Relaxed surfaces of ZrBiRh (F-43m)

Miller indices refer to the conventional cell with roughly a = 6.4 Å. A slab's termination, or an adsorbate's site, needn't be the most stable one. Unless it was free, the lattice is the bulk crystal's, which may come from another functional.

A (100) slab (10 Bi, 10 Rh and 10 Zr atoms), relaxed in r2SCAN:
30
Lattice="6.4061 0 0 0 6.4061 0 0 0 31.0154" pbc="T T F"
Rh 1.602 4.805 7.885
Bi 3.393 0.19 8.908
Bi 6.216 3.013 8.908
Zr 3.074 3.332 9.241
Zr 0.129 6.277 9.241
Rh 1.602 1.602 10.732
Rh 4.805 4.805 10.732
Bi 6.403 0.003 12.34
Zr 0.003 3.206 12.259
Bi 3.206 3.2 12.34
Zr 3.2 6.403 12.259
Rh 4.805 1.602 13.9
Rh 1.602 4.805 13.904
Zr 0.002 0 15.508
Bi 3.205 0 15.508
Zr 3.201 3.203 15.508
Bi 6.404 3.203 15.508
Rh 1.602 1.602 17.111
Rh 4.805 4.805 17.115
Bi 3.206 3.207 18.676
Bi 6.403 6.403 18.676
Zr 3.2 0.003 18.757
Zr 0.003 3.2 18.757
Rh 4.805 1.602 20.283
Rh 1.602 4.805 20.283
Zr 0.129 0.129 21.774
Zr 3.074 3.074 21.774
Bi 6.216 3.393 22.107
Bi 3.393 6.216 22.107
Rh 1.602 1.602 23.13

A (100) slab (5 Bi, 5 Rh and 5 Zr atoms), relaxed in r2SCAN with the first 6 atoms held:
15
Lattice="4.5298 0 0 0 4.5298 0 0 0 29.4138" pbc="T T F"
Zr 0 0 12.305
Bi 2.265 2.265 12.305
Rh 0 2.265 13.906
Bi 0 0 15.508
Zr 2.265 2.265 15.508
Rh 2.265 0 17.109
Rh 0 2.265 7.732
Bi 0 0 9.071
Zr 2.265 2.265 9.128
Rh 2.265 0 10.726
Zr 0 0 18.743
Bi 2.265 2.265 18.665
Rh 0 2.265 20.282
Zr 2.265 2.265 21.74
Bi 0 0 22.121

A (110) slab (7 Bi, 7 Rh and 7 Zr atoms), relaxed in r2SCAN:
21
Lattice="4.5298 0 0 0 6.4061 0 0 0 28.5895" pbc="T T F"
Bi 0 3.364 7.236
Zr 0 0.094 7.688
Rh 2.265 1.586 7.693
Zr 2.265 3.144 9.688
Rh 0 4.821 9.745
Bi 2.265 6.336 9.834
Rh 2.265 1.568 12.045
Bi 0 3.181 12.005
Zr 0 6.387 12.05
Zr 2.265 3.169 14.295
Rh 0 4.774 14.295
Bi 2.265 6.368 14.295
Rh 2.265 1.568 16.544
Zr 0 6.387 16.54
Bi 0 3.181 16.584
Rh 0 4.821 18.844
Bi 2.265 6.336 18.756
Zr 2.265 3.144 18.901
Zr 0 0.094 20.902
Rh 2.265 1.586 20.897
Bi 0 3.364 21.354

A (111) slab (4 Bi, 4 Rh and 4 Zr atoms), relaxed in r2SCAN with the first 6 atoms held:
12
Lattice="4.5298 0 0 -2.2649 3.9229 0 0 0 27.9451" pbc="T T F"
Bi 2.265 1.308 11.199
Rh 0 0 12.123
Zr 0 2.615 13.048
Bi 0 0 14.897
Rh 0 2.615 15.822
Zr 2.265 1.308 16.746
Bi 0 2.615 7.602
Rh 2.265 1.308 8.462
Zr 0 0 9.326
Bi 0 2.615 18.604
Rh 2.265 1.308 19.555
Zr 0 0 20.32

A (331) slab (10 Bi, 10 Rh and 10 Zr atoms), relaxed in r2SCAN with the first 12 atoms held:
30
Lattice="4.5298 0 0 2.2649 9.8725 0 0 0 28.9619" pbc="T T F"
Bi 4.53 4.157 11.909
Rh 2.265 2.598 12.276
Zr 4.53 1.039 12.644
Bi 2.265 7.794 13.379
Rh 4.53 6.235 13.746
Zr 2.265 4.676 14.114
Bi 2.265 1.559 14.848
Rh 0 0 15.216
Zr 4.53 8.314 15.583
Bi 4.53 5.196 16.318
Rh 2.265 3.637 16.685
Zr 4.53 2.078 17.053
Bi 4.53 3.014 7.508
Rh 2.265 1.529 8.053
Zr 2.265 9.861 8.403
Bi 2.265 6.806 8.739
Rh 4.53 5.149 9.351
Zr 2.265 3.663 9.654
Bi 2.265 0.487 10.528
Rh 2.265 8.831 10.791
Zr 4.53 7.21 11.098
Bi 2.265 8.827 17.802
Rh 4.53 7.301 18.178
Zr 2.265 5.711 18.559
Bi 2.265 2.503 19.2
Rh 4.53 1.025 19.655
Zr 4.53 9.316 19.979
Rh 2.265 4.615 20.883
Bi 4.53 6.405 20.961
Zr 4.53 3.245 21.176
